Relaxed structures: Ag5Zn8 with Ga on 3 of 16 Zn sites

The cell and atoms relaxed within their starting symmetry. The learned potential PET-MAD chose the sites of any additives.

The crystal (Ag10Ga3Zn13), relaxed in r2SCAN:
{"group": "R3m", "cell": {"a": 13.212, "c": 8.103}, "sites": [["Ag", "3a", 0, 0, 0.6377], ["Ag", "9b", 0.0942, 0.5471, 0.8971], ["Ag", "9b", 0.2147, 0.4295, 0.7865], ["Ag", "9b", 0.2158, 0.4316, 0.4311], ["Ga", "9b", 0.1031, 0.5515, 0.2653], ["Zn", "3a", 0, 0, 0.2207], ["Zn", "9b", 0.0705, 0.141, 0.93], ["Zn", "9b", 0.1917, 0.0959, 0.4377], ["Zn", "18c", 0.0085, 0.3632, 0.6498]]}
